Relaxed crystal structures

La8I7 (P-6m2), relaxed in r2SCAN+rVV10:
{"group": "P-6m2", "cell": {"a": 7.858, "c": 9.648}, "sites": [["La", "2i", "2/3", "1/3", 0.2503], ["La", "6n", 0.1651, 0.8349, 0.246], ["I", "3j", 0.4996, 0.5004, 0], ["I", "1d", "1/3", "2/3", 0.5], ["I", "3k", 0.834, 0.166, 0.5]]}

La8Ru4I3 (R-3m), relaxed in r2SCAN+rVV10:
{"group": "R-3m", "cell": {"a": 8.327, "c": 24.714}, "sites": [["La", "6c", 0, 0, 0.2272], ["La", "18h", 0.4989, 0.5011, 0.2274], ["Ru", "3b", 0, 0, 0.5], ["Ru", "9d", 0.5, 0, 0.5], ["I", "9e", 0.5, 0, 0]]}

La10Ru5Br4 (C2/m), relaxed in r2SCAN+rVV10:
{"group": "C2/m", "cell": {"a": 7.169, "b": 20.684, "c": 8.131, "beta": 107.24}, "sites": [["La", "4i", 0.7615, 0, 0.3077], ["La", "8j", 0.7696, 0.1981, 0.3056], ["La", "8j", 0.769, 0.398, 0.3015], ["Ru", "2d", 0, 0.5, 0.5], ["Ru", "4h", 0, 0.1012, 0.5], ["Ru", "4h", 0, 0.3047, 0.5], ["Br", "4g", 0, 0.2013, 0], ["Br", "4g", 0, 0.4002, 0]]}

La2Ru (R-3m), relaxed in r2SCAN+rVV10:
{"group": "R-3m", "cell": {"a": 4.244, "c": 17.277}, "sites": [["La", "6c", 0, 0, 0.2487], ["Ru", "3b", 0, 0, 0.5]]}

La10Ru5Cl4 (C2/m), relaxed in r2SCAN+rVV10:
{"group": "C2/m", "cell": {"a": 7.146, "b": 20.599, "c": 7.78, "beta": 107.98}, "sites": [["La", "4i", 0.7548, 0, 0.2949], ["La", "8j", 0.7673, 0.1981, 0.2972], ["La", "8j", 0.7634, 0.3983, 0.2881], ["Ru", "2d", 0, 0.5, 0.5], ["Ru", "4h", 0, 0.1008, 0.5], ["Ru", "4h", 0, 0.3062, 0.5], ["Cl", "4g", 0, 0.2039, 0], ["Cl", "4g", 0, 0.3974, 0]]}

La6Ru3I2 (P-3m1), relaxed in r2SCAN+rVV10:
{"group": "P-3m1", "cell": {"a": 4.216, "c": 21.978}, "sites": [["La", "2d", "1/3", "2/3", 0.0675], ["Ru", "2d", "2/3", "1/3", 0.1252], ["La", "2c", 0, 0, 0.1995], ["I", "2d", "1/3", "2/3", 0.3149], ["La", "2d", "2/3", "1/3", 0.4322], ["Ru", "1b", 0, 0, 0.5]]}

La8Ru3I4 (R-3m), relaxed in r2SCAN+rVV10:
{"group": "R-3m", "cell": {"a": 8.31, "c": 24.729}, "sites": [["La", "6c", 0, 0, 0.2302], ["La", "18h", 0.5061, 0.4939, 0.2287], ["Ru", "9d", 0.5, 0, 0.5], ["I", "3a", 0, 0, 0], ["I", "9e", 0.5, 0, 0]]}

La10Ru4I5 (Pm), relaxed in r2SCAN+rVV10:
{"group": "Pm", "cell": {"a": 18.158, "b": 4.216, "c": 8.441, "beta": 92.01}, "sites": [["La", "1b", 0.38, 0.5, 0.986], ["La", "1a", 0.6399, 0, -0.0048], ["La", "1a", 0.1903, 0, 0.073], ["La", "1b", 0.8291, 0.5, 0.9042], ["La", "1b", 1.0001, 0.5, 0.1781], ["La", "1a", 0.0174, 0, 0.7936], ["La", "1a", 0.8144, 0, 0.2821], ["La", "1b", 0.2026, 0.5, 0.7005], ["La", "1b", 0.6321, 0.5, 0.3847], ["La", "1a", 0.3876, 0, 0.5972], ["Ru", "1a", 0.9101, 0, 0.0436], ["Ru", "1b", 0.1057, 0.5, 0.9266], ["Ru", "1b", 0.713, 0.5, 0.1565], ["Ru", "1a", 0.3092, 0, 0.8263], ["I", "1b", 0.2985, 0.5, 0.3396], ["I", "1a", 0.7201, 0, 0.642], ["I", "1a", 0.1041, 0, 0.4342], ["I", "1a", 0.4961, 0, 0.2422], ["I", "1b", 0.5239, 0.5, 0.7392]]}

La3RuI3 (P-31m), relaxed in r2SCAN+rVV10:
{"group": "P-31m", "cell": {"a": 7.375, "c": 11.105}, "sites": [["La", "6k", 0.3578, 0, 0.1466], ["Ru", "2c", "1/3", "2/3", 0], ["I", "6k", 0.6762, 0, 0.3453]]}

La8Ru3I2Cl2 (C2/m), relaxed in r2SCAN+rVV10:
{"group": "C2/m", "cell": {"a": 14.239, "b": 8.245, "c": 9.279, "beta": 120.86}, "sites": [["La", "4i", 0.2349, 0, 0.6968], ["La", "4i", 0.2624, 0, 0.308], ["La", "8j", 0.0218, 0.239, 0.3013], ["Ru", "2c", 0, 0, 0.5], ["Ru", "4f", 0.25, 0.25, 0.5], ["Cl", "2a", 0, 0, 0], ["Cl", "2b", 0, 0.5, 0], ["I", "4e", 0.25, 0.25, 0]]}

La8Ru3I4 (R-3m), relaxed in PBEsol:
{"group": "R-3m", "cell": {"a": 8.205, "c": 24.554}, "sites": [["La", "6c", 0, 0, 0.2305], ["La", "18h", 0.506, 0.494, 0.2293], ["Ru", "9d", 0.5, 0, 0.5], ["I", "3a", 0, 0, 0], ["I", "9e", 0.5, 0, 0]]}

La6Ru3I2 (P-3m1), relaxed in PBEsol:
{"group": "P-3m1", "cell": {"a": 4.156, "c": 22.028}, "sites": [["La", "2d", "1/3", "2/3", 0.0688], ["Ru", "2d", "2/3", "1/3", 0.1297], ["La", "2c", 0, 0, 0.202], ["I", "2d", "1/3", "2/3", 0.3163], ["La", "2d", "2/3", "1/3", 0.4321], ["Ru", "1b", 0, 0, 0.5]]}
